Relaxed structures from a DFT study of AlCl2F adsorbed on Al-terminated Al3Ti(110)

They can include metastable forms and reference structures, such as a clean host or a free molecule. Learned potentials proposed many of the starting structures, and made any amorphous part.

A slab (Al67Cl2FTi18), relaxed in rev-vdW-DF2 with the first 48 atoms held:
88
Lattice="10.842 0 0 -2.7105 12.9145 0 0 0 25" pbc="T T F"
Al 1.355 2.152 6
Al 4.066 2.152 6
Al 6.776 2.152 6
Al 9.487 2.152 6
Al -1.355 6.457 6
Al 1.355 6.457 6
Al 4.066 6.457 6
Al 6.776 6.457 6
Al -1.355 10.762 6
Al 1.355 10.762 6
Al 4.066 10.762 6
Al 6.776 10.762 6
Al 0 0 7.355
Ti 2.711 0 7.355
Al 5.421 0 7.355
Ti 8.132 0 7.355
Ti 0 4.305 7.355
Al 2.71 4.305 7.355
Ti 5.421 4.305 7.355
Al 8.132 4.305 7.355
Al 0 8.61 7.355
Ti 2.711 8.61 7.355
Al 5.421 8.61 7.355
Ti 8.131 8.61 7.355
Al 1.355 2.152 8.71
Al 4.066 2.152 8.71
Al 6.776 2.152 8.71
Al 9.487 2.152 8.71
Al -1.355 6.457 8.71
Al 1.355 6.457 8.71
Al 4.066 6.457 8.71
Al 6.776 6.457 8.71
Al -1.355 10.762 8.71
Al 1.355 10.762 8.71
Al 4.066 10.762 8.71
Al 6.776 10.762 8.71
Ti 0 0 10.066
Al 2.711 0 10.066
Ti 5.421 0 10.066
Al 8.132 0 10.066
Al 0 4.305 10.066
Ti 2.71 4.305 10.066
Al 5.421 4.305 10.066
Ti 8.132 4.305 10.066
Ti 0 8.61 10.066
Al 2.711 8.61 10.066
Ti 5.421 8.61 10.066
Al 8.131 8.61 10.066
Al 4.069 2.148 11.4
Al 1.358 2.151 11.374
Al 6.78 2.152 11.39
Al 9.491 2.158 11.434
Al -1.349 6.453 11.421
Al 1.358 6.458 11.384
Al 4.067 6.461 11.408
Al 6.778 6.457 11.383
Al -1.359 10.761 11.412
Al 1.351 10.758 11.408
Al 4.063 10.763 11.411
Al 6.775 10.765 11.413
Ti 2.709 0 12.782
Ti 8.124 0.015 12.793
Ti 0.025 4.307 12.784
Ti 5.43 4.303 12.768
Ti 2.708 8.606 12.783
Ti 8.124 8.597 12.786
Al 2.743 4.302 12.909
Al 8.141 4.301 12.938
Al -0.006 0.029 13.009
Al -0.007 8.574 13
Al 5.413 8.621 12.965
Al 2.702 12.901 12.961
Al 6.742 2.142 14.029
Al 1.402 2.169 13.998
Al 1.394 6.434 14.006
Al 6.748 6.463 14.021
Al 4.073 2.158 14.054
Al 4.07 6.448 14.065
Al -1.364 10.751 14.065
Al 1.346 10.76 14.062
Al 4.064 10.764 14.067
Al 6.776 10.763 14.067
Al 9.437 2.138 14.179
Al 9.461 6.449 14.166
Al -0.072 4.209 15.517
F 9.606 2.819 15.928
Cl 9.55 5.921 16.515
Cl 1.542 3.84 16.911

A slab (Al67Cl2FTi18), relaxed in rev-vdW-DF2 with the first 48 atoms held:
88
Lattice="10.842 0 0 -2.7105 12.9145 0 0 0 25" pbc="T T F"
Al 1.355 2.152 6
Al 4.066 2.152 6
Al 6.776 2.152 6
Al 9.487 2.152 6
Al -1.355 6.457 6
Al 1.355 6.457 6
Al 4.066 6.457 6
Al 6.776 6.457 6
Al -1.355 10.762 6
Al 1.355 10.762 6
Al 4.066 10.762 6
Al 6.776 10.762 6
Al 0 0 7.355
Ti 2.711 0 7.355
Al 5.421 0 7.355
Ti 8.132 0 7.355
Ti 0 4.305 7.355
Al 2.71 4.305 7.355
Ti 5.421 4.305 7.355
Al 8.132 4.305 7.355
Al 0 8.61 7.355
Ti 2.711 8.61 7.355
Al 5.421 8.61 7.355
Ti 8.131 8.61 7.355
Al 1.355 2.152 8.71
Al 4.066 2.152 8.71
Al 6.776 2.152 8.71
Al 9.487 2.152 8.71
Al -1.355 6.457 8.71
Al 1.355 6.457 8.71
Al 4.066 6.457 8.71
Al 6.776 6.457 8.71
Al -1.355 10.762 8.71
Al 1.355 10.762 8.71
Al 4.066 10.762 8.71
Al 6.776 10.762 8.71
Ti 0 0 10.066
Al 2.711 0 10.066
Ti 5.421 0 10.066
Al 8.132 0 10.066
Al 0 4.305 10.066
Ti 2.71 4.305 10.066
Al 5.421 4.305 10.066
Ti 8.132 4.305 10.066
Ti 0 8.61 10.066
Al 2.711 8.61 10.066
Ti 5.421 8.61 10.066
Al 8.131 8.61 10.066
Al 1.351 2.148 11.408
Al 4.063 2.154 11.411
Al 6.774 2.155 11.413
Al 9.483 2.151 11.412
Al -1.352 6.456 11.374
Al 1.359 6.453 11.4
Al 4.07 6.456 11.39
Al 6.781 6.464 11.433
Al -1.353 10.763 11.384
Al 1.357 10.766 11.408
Al 4.068 10.762 11.383
Al 6.782 10.757 11.42
Ti -0.002 4.305 12.782
Ti 5.412 4.32 12.793
Ti 2.72 8.608 12.768
Ti 8.157 8.613 12.784
Ti -0.002 12.911 12.783
Ti 5.413 12.902 12.787
Al 0.033 8.607 12.909
Al 5.432 8.606 12.938
Al 5.413 0.012 12.966
Al 2.701 4.291 12.961
Al 8.125 4.334 13.009
Al 8.125 12.879 13
Al 4.03 6.448 14.029
Al -1.311 6.474 13.997
Al -1.316 10.74 14.005
Al 4.038 10.767 14.021
Al 9.478 2.141 14.065
Al 1.346 2.15 14.062
Al 4.064 2.155 14.067
Al 6.775 2.153 14.067
Al 1.361 6.463 14.054
Al 1.359 10.753 14.065
Al 6.725 6.442 14.179
Al 6.751 10.755 14.165
Al 8.056 8.512 15.518
F 6.897 7.118 15.931
Cl 6.83 10.221 16.513
Cl -1.171 8.155 16.912

A slab (Al67Cl2FTi18), relaxed in rev-vdW-DF2 with the first 48 atoms held:
88
Lattice="10.842 0 0 -2.7105 12.9145 0 0 0 25" pbc="T T F"
Al 1.355 2.152 6
Al 4.066 2.152 6
Al 6.776 2.152 6
Al 9.487 2.152 6
Al -1.355 6.457 6
Al 1.355 6.457 6
Al 4.066 6.457 6
Al 6.776 6.457 6
Al -1.355 10.762 6
Al 1.355 10.762 6
Al 4.066 10.762 6
Al 6.776 10.762 6
Al 0 0 7.355
Ti 2.711 0 7.355
Al 5.421 0 7.355
Ti 8.132 0 7.355
Ti 0 4.305 7.355
Al 2.71 4.305 7.355
Ti 5.421 4.305 7.355
Al 8.132 4.305 7.355
Al 0 8.61 7.355
Ti 2.711 8.61 7.355
Al 5.421 8.61 7.355
Ti 8.131 8.61 7.355
Al 1.355 2.152 8.71
Al 4.066 2.152 8.71
Al 6.776 2.152 8.71
Al 9.487 2.152 8.71
Al -1.355 6.457 8.71
Al 1.355 6.457 8.71
Al 4.066 6.457 8.71
Al 6.776 6.457 8.71
Al -1.355 10.762 8.71
Al 1.355 10.762 8.71
Al 4.066 10.762 8.71
Al 6.776 10.762 8.71
Ti 0 0 10.066
Al 2.711 0 10.066
Ti 5.421 0 10.066
Al 8.132 0 10.066
Al 0 4.305 10.066
Ti 2.71 4.305 10.066
Al 5.421 4.305 10.066
Ti 8.132 4.305 10.066
Ti 0 8.61 10.066
Al 2.711 8.61 10.066
Ti 5.421 8.61 10.066
Al 8.131 8.61 10.066
Al 9.489 2.15 11.405
Al 1.358 2.154 11.385
Al 4.071 2.157 11.427
Al 6.779 2.152 11.374
Al -1.354 6.46 11.407
Al 1.358 6.457 11.384
Al 4.071 6.452 11.424
Al 6.779 6.457 11.377
Al -1.359 10.764 11.41
Al 1.353 10.765 11.411
Al 4.062 10.761 11.41
Al 6.772 10.758 11.407
Ti 2.7 0.013 12.781
Ti 0.01 4.304 12.771
Ti 5.445 4.306 12.809
Ti 2.702 8.601 12.781
Ti 8.131 8.609 12.778
Ti 5.42 12.911 12.78
Al 8.165 4.306 12.918
Al 5.413 0.025 12.99
Al 2.723 4.303 12.963
Al -0.006 8.625 12.965
Al 5.413 8.581 12.985
Al 8.123 12.901 12.961
Al 1.328 2.143 14.022
Al 6.82 2.155 13.989
Al 1.329 6.468 14.022
Al 6.824 6.455 13.992
Al 9.494 2.157 14.061
Al -1.346 6.454 14.064
Al -1.355 10.767 14.066
Al 1.354 10.769 14.066
Al 4.057 10.751 14.064
Al 6.769 10.76 14.061
Al 4.038 2.137 14.177
Al 4.039 6.469 14.171
Al 5.444 4.301 15.552
Cl 4.17 2.55 16.502
Cl 4.176 6.057 16.498
F 6.779 4.298 16.582

A slab (Al67Cl2FTi18), relaxed in rev-vdW-DF2 with the first 48 atoms held:
88
Lattice="10.842 0 0 -2.7105 12.9145 0 0 0 25" pbc="T T F"
Al 1.355 2.152 6
Al 4.066 2.152 6
Al 6.776 2.152 6
Al 9.487 2.152 6
Al -1.355 6.457 6
Al 1.355 6.457 6
Al 4.066 6.457 6
Al 6.776 6.457 6
Al -1.355 10.762 6
Al 1.355 10.762 6
Al 4.066 10.762 6
Al 6.776 10.762 6
Al 0 0 7.355
Ti 2.711 0 7.355
Al 5.421 0 7.355
Ti 8.132 0 7.355
Ti 0 4.305 7.355
Al 2.71 4.305 7.355
Ti 5.421 4.305 7.355
Al 8.132 4.305 7.355
Al 0 8.61 7.355
Ti 2.711 8.61 7.355
Al 5.421 8.61 7.355
Ti 8.131 8.61 7.355
Al 1.355 2.152 8.71
Al 4.066 2.152 8.71
Al 6.776 2.152 8.71
Al 9.487 2.152 8.71
Al -1.355 6.457 8.71
Al 1.355 6.457 8.71
Al 4.066 6.457 8.71
Al 6.776 6.457 8.71
Al -1.355 10.762 8.71
Al 1.355 10.762 8.71
Al 4.066 10.762 8.71
Al 6.776 10.762 8.71
Ti 0 0 10.066
Al 2.711 0 10.066
Ti 5.421 0 10.066
Al 8.132 0 10.066
Al 0 4.305 10.066
Ti 2.71 4.305 10.066
Al 5.421 4.305 10.066
Ti 8.132 4.305 10.066
Ti 0 8.61 10.066
Al 2.711 8.61 10.066
Ti 5.421 8.61 10.066
Al 8.131 8.61 10.066
Al 6.782 2.147 11.424
Al 1.357 2.155 11.408
Al 4.068 2.152 11.384
Al 9.489 2.152 11.377
Al 1.352 6.459 11.41
Al 4.063 6.46 11.411
Al 6.773 6.457 11.41
Al 9.482 6.453 11.407
Al -1.353 10.759 11.405
Al 1.358 10.763 11.385
Al 4.071 10.767 11.427
Al 6.779 10.762 11.374
Ti 2.721 0 12.771
Ti 8.156 0.001 12.809
Ti 0 4.304 12.778
Ti 5.412 4.297 12.781
Ti 2.701 8.622 12.781
Ti 8.131 8.607 12.78
Al 0.034 0.002 12.918
Al 5.434 -0.001 12.963
Al 2.704 4.321 12.965
Al 8.124 4.277 12.986
Al -0.008 8.597 12.961
Al 5.414 8.635 12.99
Al 4.04 2.164 14.021
Al 9.535 2.151 13.992
Al 1.329 10.753 14.023
Al 6.822 10.765 13.989
Al 1.364 2.149 14.064
Al 6.767 6.446 14.065
Al 1.355 6.462 14.066
Al 4.064 6.464 14.066
Al 9.48 6.456 14.061
Al -1.347 10.767 14.061
Al 6.75 2.165 14.173
Al 4.04 10.748 14.176
Al 8.16 0.002 15.55
Cl 6.879 1.752 16.497
Cl 4.178 11.162 16.5
F 9.493 0.011 16.583
